Relaxed structures: Fm-3m ZrB12(111) on P6/mmm HfB2(10-11)

3 cells of ZrB12(111) on 5 of HfB2(10-11), with [11-2] along [10-1-2]; the film is strained by −0.1% and −2.5% in the plane and +0.3% along its normal. The learned potential PET-MAD placed the film on the substrate, for up to three pairs of terminations. DFT then relaxed up to 6 Å on each side of the interface, with the rest of the substrate held and the rest of the film rigid, and the same atoms of each slab alone.

The interface (168 B, 30 Hf and 9 Zr atoms), relaxed in r2SCAN+rVV10:
207
Lattice="0 8.8179 0 -7.8319 -4.4089 0 0 0 38.4" pbc="T T F"
B -7.83 -2.134 7.102
B -4.697 -2.134 7.102
B -6.264 2.275 7.102
B -3.131 2.275 7.102
B -1.565 6.684 7.102
Hf -7.831 0.425 7.359
Hf -4.698 0.425 7.359
Hf -1.565 0.425 7.359
Hf -6.265 4.834 7.359
Hf -3.132 4.834 7.359
B -6.264 -1.507 7.582
B -3.131 -1.507 7.582
B -7.83 2.902 7.582
B -4.697 2.902 7.582
B -1.565 2.902 7.582
B -6.266 -0.364 9.112
B -3.133 -0.364 9.112
B -4.699 4.045 9.112
B -1.566 4.045 9.112
B 0 8.454 9.112
Hf -4.7 -2.281 9.498
Hf -6.266 2.128 9.498
Hf -3.133 2.128 9.498
Hf -0.001 2.128 9.498
Hf -1.567 6.537 9.498
B -4.7 0.213 9.797
B -1.567 0.213 9.797
B -6.266 4.622 9.797
B -3.134 4.622 9.797
B -0.001 4.622 9.797
B -6.265 -3.082 11.248
B -4.699 1.327 11.248
B -1.566 1.327 11.248
B -3.132 5.736 11.248
B 0 5.736 11.248
Hf -6.266 -0.593 11.599
Hf -3.133 -0.593 11.599
Hf -4.699 3.816 11.599
Hf -1.566 3.816 11.599
Hf 0 8.225 11.599
B -4.699 -2.526 11.947
B -6.266 1.883 11.947
B -3.133 1.883 11.947
B 0 1.883 11.947
B -1.566 6.292 11.947
B -4.699 -1.413 13.373
B -6.266 2.996 13.373
B -3.133 2.996 13.373
B 0 2.996 13.373
B -1.566 7.405 13.373
Hf -6.265 -3.342 13.72
Hf -7.829 1.07 13.739
Hf -4.697 1.071 13.734
Hf -1.57 1.069 13.725
Hf -3.129 5.478 13.723
B -6.264 -0.85 14.091
B -3.129 -0.849 14.081
B -4.693 3.558 14.081
B -1.563 3.56 14.08
B -0.001 7.965 14.083
B -7.829 -4.152 15.511
B -3.133 0.262 15.531
B -4.703 4.662 15.512
B -1.567 4.671 15.531
B -6.268 0.269 15.554
Hf -7.815 -1.658 15.855
Hf -4.708 -1.658 15.852
Hf -6.263 2.744 15.878
Hf -3.124 2.75 15.88
Hf -1.573 7.16 15.884
B -7.829 0.826 16.247
B -4.695 0.822 16.242
B -1.553 0.83 16.224
B -6.262 5.208 16.186
B -3.141 5.238 16.225
B -6.26 -2.493 17.502
B -1.517 1.983 17.557
B -3.183 6.389 17.561
B -4.666 1.957 17.661
B -0.032 6.368 17.667
Hf -3.152 0.091 18.05
Hf -1.552 4.505 18.045
Hf -7.828 -4.373 18.094
Hf -6.267 0.037 18.111
Hf -4.701 4.436 18.092
B -7.722 -1.972 18.277
B -4.799 -1.972 18.279
B -6.26 2.511 18.292
B -2.998 2.535 18.308
B -1.684 6.937 18.321
B -7.238 1.846 19.603
B -5.272 1.846 19.597
B -2.022 1.742 19.706
B -2.664 6.156 19.73
B -0.272 1.739 19.828
B -4.405 6.146 19.83
B -7.165 -1.238 19.942
B -5.351 -1.238 19.94
B -2.81 3.281 19.944
B -1.876 7.686 19.965
B -4.612 0.276 20.186
B -0.07 4.685 20.182
B -2.786 0.287 20.297
B -4.489 3.273 20.304
B -1.897 4.695 20.299
B -0.19 7.686 20.301
B -7.198 4.729 20.357
B -5.309 4.729 20.361
B -7.226 -2.461 21.38
B -5.289 -2.458 21.381
B -4.659 1.903 21.393
B -2.782 1.936 21.354
B -1.905 6.337 21.359
B -0.027 6.319 21.393
B -3.726 0.511 21.639
B -0.945 4.918 21.637
B -6.256 4.967 21.7
Zr -6.26 -0.017 22.355
Zr -1.021 -0.044 22.391
Zr -3.65 4.364 22.391
B -1.959 2.404 22.824
B -2.733 6.808 22.831
B -4.508 -2.026 22.855
B -3.655 -0.509 22.925
B -7.129 2.386 22.875
B -5.394 2.387 22.877
B -0.184 2.377 22.856
B -6.261 3.902 22.949
B -1.026 3.899 22.923
B -7.095 -1.526 24.347
B -5.42 -1.52 24.348
B -4.524 -0.025 24.345
B -2.768 -0.03 24.346
B -5.384 1.389 24.346
B -0.162 1.389 24.346
B -4.484 2.883 24.347
B -2.809 2.889 24.348
B -7.135 4.383 24.345
B -5.378 4.379 24.346
B -1.914 4.383 24.345
B -0.157 4.379 24.346
B -2.773 5.798 24.346
B -1.874 7.292 24.347
B -0.198 7.298 24.348
B -7.142 1.391 24.35
B -1.92 1.391 24.35
B -4.531 5.8 24.35
B -4.531 -1.019 25.796
B -2.759 -1.028 25.797
B -6.262 1.881 25.798
B -1.041 1.881 25.798
B -7.142 3.39 25.796
B -5.37 3.381 25.797
B -1.92 3.39 25.796
B -0.149 3.38 25.797
B -3.652 6.29 25.798
Zr -6.258 -2.993 26.485
Zr -3.648 1.416 26.485
Zr -1.037 5.825 26.485
B -7.142 -0.565 27.171
B -5.372 -0.56 27.169
B -1.921 -0.565 27.171
B -6.261 0.944 27.169
B -1.04 0.944 27.169
B -4.531 3.844 27.171
B -2.761 3.849 27.169
B -3.65 5.353 27.169
B -0.15 8.258 27.169
B -7.142 -1.563 28.622
B -5.38 -1.561 28.619
B -4.487 -0.069 28.62
B -2.81 -0.069 28.619
B -7.137 1.427 28.619
B -5.385 1.425 28.62
B -1.916 1.427 28.619
B -0.164 1.425 28.62
B -4.532 2.846 28.622
B -2.769 2.848 28.619
B -7.097 4.34 28.62
B -5.421 4.34 28.619
B -1.876 4.34 28.62
B -0.199 4.34 28.619
B -4.527 5.835 28.619
B -2.774 5.834 28.62
B -1.921 7.255 28.622
B -0.158 7.257 28.619
B -6.259 -1.07 30.077
B -7.124 0.416 30.075
B -5.393 0.412 30.078
B -1.903 0.416 30.075
B -0.172 0.412 30.078
B -3.649 3.339 30.077
B -4.514 4.825 30.075
B -2.782 4.821 30.078
B -1.038 7.748 30.077
Zr -3.652 -1.537 30.55
Zr -6.263 2.872 30.55
Zr -1.042 2.872 30.55
B -7.057 -3.497 31.342
B -6.254 -2.113 31.349
B -4.447 0.912 31.342
B -2.842 0.912 31.349
B -3.643 2.296 31.349
B -5.453 5.321 31.349
B -1.836 5.321 31.342
B -0.232 5.321 31.349
B -1.032 6.705 31.349

The strained slab of Fm-3m ZrB12(111) alone (108 B and 9 Zr atoms), relaxed in r2SCAN+rVV10:
117
Lattice="0 8.8179 0 -7.8319 -4.4089 0 0 0 25.6" pbc="T T F"
B -7.144 1.843 7.054
B -1.923 1.843 7.054
B -5.445 1.882 7.079
B -0.224 1.882 7.079
B -4.534 6.252 7.054
B -2.835 6.291 7.079
B -7.256 -4.009 7.413
B -7.118 -1.127 7.379
B -5.424 -1.09 7.381
B -4.646 0.4 7.413
B -2.704 0.395 7.371
B -4.507 3.282 7.379
B -2.814 3.319 7.381
B -5.315 4.803 7.371
B -2.035 4.809 7.413
B -0.094 4.804 7.371
B -1.896 7.691 7.379
B -0.203 7.728 7.381
B -7.194 -2.479 8.635
B -5.352 -2.453 8.639
B -4.584 1.93 8.635
B -2.741 1.956 8.639
B -1.973 6.339 8.635
B -0.131 6.365 8.639
B -3.643 0.485 8.801
B -6.254 4.894 8.801
B -1.033 4.894 8.801
Zr -6.26 0.058 9.467
Zr -1.039 0.059 9.467
Zr -3.649 4.467 9.467
B -4.544 -1.993 10.089
B -3.652 -0.488 10.136
B -7.155 2.416 10.089
B -5.389 2.407 10.089
B -1.933 2.416 10.089
B -0.168 2.407 10.089
B -6.263 3.921 10.136
B -1.041 3.921 10.136
B -2.778 6.816 10.089
B -7.108 -1.489 11.56
B -5.433 -1.483 11.561
B -4.537 0.011 11.559
B -2.781 0.007 11.559
B -7.155 1.428 11.563
B -5.397 1.425 11.56
B -1.933 1.428 11.563
B -0.175 1.425 11.56
B -4.497 2.92 11.56
B -2.822 2.926 11.561
B -7.148 4.42 11.559
B -5.391 4.416 11.559
B -1.927 4.42 11.559
B -0.17 4.416 11.559
B -4.544 5.837 11.563
B -2.786 5.834 11.56
B -1.887 7.329 11.56
B -0.211 7.335 11.561
B -4.544 -0.983 13.009
B -2.772 -0.992 13.01
B -6.275 1.917 13.011
B -1.054 1.917 13.011
B -7.155 3.426 13.009
B -5.383 3.417 13.01
B -1.933 3.426 13.009
B -0.162 3.417 13.01
B -3.665 6.327 13.011
Zr -6.271 -2.956 13.698
Zr -3.661 1.453 13.698
Zr -1.05 5.862 13.698
B -7.155 -0.528 14.384
B -5.385 -0.523 14.382
B -1.934 -0.528 14.384
B -6.274 0.981 14.383
B -1.053 0.981 14.383
B -4.545 3.881 14.384
B -2.774 3.885 14.382
B -3.663 5.39 14.383
B -0.164 8.294 14.382
B -7.155 -1.526 15.835
B -5.393 -1.525 15.833
B -4.5 -0.032 15.834
B -2.823 -0.032 15.833
B -7.15 1.463 15.832
B -5.398 1.462 15.834
B -1.929 1.463 15.832
B -0.177 1.462 15.834
B -4.545 2.883 15.835
B -2.782 2.885 15.833
B -7.11 4.377 15.834
B -5.434 4.377 15.833
B -1.889 4.377 15.834
B -0.212 4.377 15.833
B -4.54 5.872 15.832
B -2.788 5.871 15.834
B -1.934 7.292 15.835
B -0.171 7.293 15.833
B -6.272 -1.033 17.29
B -5.406 0.449 17.291
B -0.185 0.449 17.291
B -7.138 0.453 17.288
B -1.916 0.453 17.288
B -3.662 3.376 17.29
B -4.527 4.862 17.288
B -2.795 4.858 17.291
B -1.051 7.785 17.29
Zr -3.666 -1.5 17.763
Zr -6.276 2.908 17.763
Zr -1.055 2.909 17.763
B -7.07 -3.46 18.555
B -6.267 -2.076 18.562
B -4.46 0.949 18.555
B -2.855 0.948 18.562
B -3.656 2.333 18.562
B -5.466 5.357 18.562
B -1.849 5.358 18.555
B -0.245 5.357 18.562
B -1.046 6.742 18.562

The interface (168 B, 30 Hf and 9 Zr atoms), relaxed in r2SCAN+rVV10:
207
Lattice="0 8.8179 0 -7.8319 -4.4089 0 0 0 38.4" pbc="T T F"
B -7.83 -2.134 7.049
B -4.697 -2.134 7.049
B -6.264 2.275 7.049
B -3.131 2.275 7.049
B -1.565 6.684 7.049
Hf -7.831 0.425 7.307
Hf -4.698 0.425 7.307
Hf -1.565 0.425 7.307
Hf -6.265 4.834 7.307
Hf -3.132 4.834 7.307
B -6.264 -1.507 7.53
B -3.131 -1.507 7.53
B -7.83 2.902 7.53
B -4.697 2.902 7.53
B -1.565 2.902 7.53
B -6.266 -0.364 9.059
B -3.133 -0.364 9.059
B -4.699 4.045 9.059
B -1.566 4.045 9.059
B 0 8.454 9.059
Hf -4.7 -2.281 9.446
Hf -6.266 2.128 9.446
Hf -3.133 2.128 9.446
Hf -0.001 2.128 9.446
Hf -1.567 6.537 9.446
B -4.7 0.213 9.745
B -1.567 0.213 9.745
B -6.266 4.622 9.745
B -3.134 4.622 9.745
B -0.001 4.622 9.745
B -6.265 -3.082 11.195
B -4.699 1.327 11.195
B -1.566 1.327 11.195
B -3.132 5.736 11.195
B 0 5.736 11.195
Hf -6.266 -0.593 11.546
Hf -3.133 -0.593 11.546
Hf -4.699 3.816 11.546
Hf -1.566 3.816 11.546
Hf 0 8.225 11.546
B -4.699 -2.526 11.895
B -6.266 1.883 11.895
B -3.133 1.883 11.895
B 0 1.883 11.895
B -1.566 6.292 11.895
B -4.699 -1.413 13.321
B -6.266 2.996 13.321
B -3.133 2.996 13.321
B 0 2.996 13.321
B -1.566 7.405 13.321
Hf -6.266 -3.335 13.683
Hf -4.702 1.074 13.674
Hf -1.562 1.073 13.685
Hf -3.131 5.482 13.674
Hf -0.003 5.48 13.686
B -6.27 -0.855 14.034
B -3.129 -0.84 14.017
B -7.829 3.558 14.032
B -4.696 3.557 14.028
B -1.564 3.56 14.025
B -3.136 0.268 15.441
B -7.828 -4.144 15.497
B -6.278 0.256 15.481
B -4.704 4.661 15.452
B -1.565 4.652 15.466
Hf -7.821 -1.671 15.836
Hf -4.7 -1.668 15.821
Hf -6.278 2.738 15.822
Hf -3.133 2.744 15.832
Hf -1.563 7.157 15.825
B -4.718 0.827 16.148
B -3.128 5.222 16.143
B -1.552 0.834 16.19
B -6.249 5.22 16.184
B -0.015 5.222 16.188
B -4.726 1.952 17.531
B -3.123 6.312 17.549
B -6.2 -2.487 17.628
B -0.053 6.335 17.641
B -1.585 1.955 17.701
Hf -3.138 0.078 17.814
Hf -4.715 4.435 17.871
Hf -1.553 4.44 17.9
Hf -6.237 0.034 17.979
Hf -0.007 0.03 18.011
B -7.712 -1.96 18.285
B -4.611 -1.918 18.327
B -6.34 2.428 18.278
B -1.618 6.891 18.322
B -3.246 2.548 18.387
B -3.099 6.215 19.534
B -7.663 -0.952 19.703
B -6.203 3.47 19.682
B -3.995 -1.062 19.764
B -2.175 -1.068 19.753
B -5.675 1.859 19.822
B -0.545 1.901 19.819
B -4.489 3.139 19.866
B -1.442 3.316 20.055
Zr -5.677 -3.06 20.686
Zr -3.037 1.334 20.718
Zr -0.459 5.704 20.685
B -1.284 -0.691 21.142
B -6.625 -0.641 21.095
B -5.719 0.864 21.147
B -0.425 0.861 21.128
B -7.298 3.787 21.074
B -3.118 5.316 21.076
B -4.836 -0.661 21.168
B -3.91 3.779 21.265
B -2.201 3.887 21.34
B -7.412 -3.042 22.623
B -6.558 -1.629 22.592
B -4.8 -1.631 22.642
B -2.214 -0.159 22.611
B -7.442 -0.134 22.626
B -3.904 -0.145 22.617
B -6.566 1.371 22.619
B -4.804 1.353 22.621
B -1.339 1.353 22.594
B -7.412 2.784 22.575
B -6.517 4.276 22.617
B -2.192 5.741 22.569
B -3.957 5.778 22.587
B -1.335 7.165 22.625
B -3.955 2.784 22.695
B -2.197 2.782 22.683
B -4.852 4.28 22.653
B -1.274 4.266 22.733
B -7.4 -4.044 24.074
B -5.691 -1.145 24.075
B -6.556 0.374 24.073
B -4.785 0.358 24.076
B -1.337 0.372 24.062
B -3.065 3.272 24.116
B -3.952 4.786 24.076
B -2.195 4.793 24.102
B -0.445 7.669 24.064
Zr -3.066 -1.608 24.765
Zr -5.677 2.801 24.765
Zr -0.456 2.801 24.765
B -6.562 -3.578 25.455
B -5.677 -2.073 25.456
B -7.402 0.831 25.454
B -3.952 0.831 25.455
B -2.181 0.831 25.454
B -3.066 2.336 25.456
B -4.792 5.24 25.454
B -1.341 5.239 25.455
B -0.456 6.745 25.456
B -7.449 -3.074 26.904
B -6.554 -1.58 26.902
B -4.797 -1.585 26.903
B -7.413 -0.166 26.903
B -3.95 -0.164 26.907
B -2.192 -0.166 26.903
B -6.514 1.328 26.904
B -4.838 1.335 26.904
B -1.292 1.329 26.904
B -7.408 2.824 26.903
B -3.943 2.829 26.902
B -2.187 2.824 26.903
B -6.561 4.245 26.907
B -4.803 4.243 26.903
B -1.339 4.245 26.907
B -3.903 5.737 26.904
B -2.228 5.744 26.904
B -1.333 7.238 26.902
B -3.068 0.326 28.332
B -5.679 4.735 28.332
B -0.458 4.735 28.332
B -6.553 -2.571 28.367
B -4.788 -2.582 28.371
B -7.399 1.827 28.371
B -3.943 1.838 28.367
B -2.178 1.827 28.371
B -1.332 6.247 28.367
Zr -5.68 -0.166 28.931
Zr -0.459 -0.166 28.931
Zr -3.069 4.243 28.931
B -3.068 -0.648 29.667
B -5.679 3.761 29.667
B -0.458 3.761 29.667
B -7.36 -2.087 29.798
B -3.984 -2.098 29.805
B -6.595 2.311 29.805
B -4.749 2.322 29.798
B -1.373 2.311 29.805
B -2.139 6.731 29.798
B -7.469 -3.419 31.104
B -7.327 -0.533 31.087
B -4.06 -0.535 31.055
B -2.106 -0.533 31.087
B -6.541 0.982 31.143
B -4.859 0.99 31.104
B -1.32 0.982 31.143
B -6.67 3.874 31.055
B -4.717 3.876 31.087
B -1.449 3.874 31.055
B -3.93 5.391 31.143
B -2.248 5.399 31.104
B -6.547 -2 31.425
B -4.841 -1.996 31.42
B -7.452 2.413 31.42
B -3.936 2.409 31.425
B -2.23 2.413 31.42
B -1.325 6.818 31.425

The strained slab of Fm-3m ZrB12(111) alone (108 B and 9 Zr atoms), relaxed in r2SCAN+rVV10:
117
Lattice="0 8.8179 0 -7.8319 -4.4089 0 0 0 25.6" pbc="T T F"
B -7.529 -1.151 7.041
B -2.309 -1.151 7.043
B -3.909 -1.15 7.034
B -5.723 1.869 7.037
B -0.5 1.87 7.038
B -6.519 3.258 7.035
B -4.918 3.256 7.043
B -1.296 3.259 7.035
B -3.114 6.279 7.038
Zr -5.735 -3.131 7.801
Zr -3.126 1.276 7.801
Zr -0.512 5.685 7.801
B -6.588 -0.66 8.311
B -4.855 -0.657 8.304
B -1.367 -0.659 8.311
B -5.721 0.826 8.301
B -0.5 0.826 8.301
B -3.977 3.749 8.311
B -7.466 3.752 8.303
B -2.244 3.753 8.303
B -3.111 5.235 8.301
B -6.623 1.316 9.745
B -1.402 1.316 9.743
B -4.012 5.725 9.744
B -7.471 -3.089 9.77
B -6.615 -1.668 9.777
B -4.861 -1.672 9.755
B -7.508 -0.174 9.764
B -3.963 -0.178 9.765
B -2.286 -0.174 9.764
B -4.86 1.32 9.77
B -7.472 2.737 9.755
B -4.005 2.741 9.777
B -2.251 2.737 9.754
B -6.574 4.232 9.765
B -4.897 4.236 9.764
B -1.353 4.231 9.765
B -2.249 5.729 9.769
B -1.394 7.15 9.777
B -7.453 -4.09 11.22
B -5.725 -1.192 11.222
B -6.617 0.323 11.21
B -4.843 0.319 11.22
B -1.395 0.323 11.21
B -3.114 3.217 11.222
B -4.006 4.732 11.21
B -2.232 4.728 11.22
B -0.504 7.626 11.222
Zr -3.116 -1.658 11.902
Zr -5.726 2.751 11.902
Zr -0.505 2.751 11.902
B -6.612 -3.628 12.591
B -5.726 -2.123 12.593
B -7.452 0.782 12.591
B -4.001 0.781 12.591
B -2.231 0.782 12.591
B -3.116 2.286 12.593
B -4.841 5.191 12.591
B -1.39 5.19 12.591
B -0.505 6.695 12.593
B -7.499 -3.124 14.041
B -6.603 -1.629 14.039
B -4.847 -1.634 14.04
B -7.463 -0.215 14.04
B -3.999 -0.213 14.044
B -2.241 -0.215 14.04
B -6.563 1.279 14.041
B -4.888 1.285 14.041
B -1.342 1.279 14.041
B -7.457 2.775 14.04
B -3.993 2.78 14.039
B -2.236 2.775 14.04
B -6.61 4.196 14.044
B -4.852 4.194 14.04
B -1.389 4.196 14.044
B -3.953 5.688 14.041
B -2.277 5.694 14.041
B -1.382 7.188 14.039
B -6.603 -2.621 15.504
B -4.838 -2.631 15.508
B -3.118 0.276 15.469
B -7.449 1.778 15.508
B -3.992 1.788 15.504
B -2.227 1.778 15.508
B -5.728 4.686 15.469
B -0.507 4.686 15.469
B -1.382 6.197 15.504
Zr -5.729 -0.216 16.068
Zr -0.508 -0.216 16.068
Zr -3.119 4.193 16.068
B -3.118 -0.698 16.804
B -5.728 3.711 16.804
B -0.507 3.711 16.804
B -7.409 -2.137 16.934
B -4.034 -2.148 16.942
B -6.644 2.261 16.942
B -4.799 2.272 16.934
B -1.423 2.261 16.942
B -2.188 6.681 16.934
B -7.519 -3.468 18.241
B -7.377 -0.582 18.224
B -4.109 -0.584 18.192
B -2.156 -0.582 18.224
B -4.908 0.941 18.241
B -6.72 3.825 18.192
B -4.766 3.827 18.224
B -1.498 3.825 18.192
B -2.297 5.349 18.241
B -6.59 0.933 18.28
B -1.369 0.932 18.28
B -3.98 5.342 18.28
B -6.596 -2.05 18.562
B -4.89 -2.046 18.557
B -7.501 2.363 18.557
B -3.986 2.359 18.562
B -2.28 2.363 18.557
B -1.375 6.768 18.562
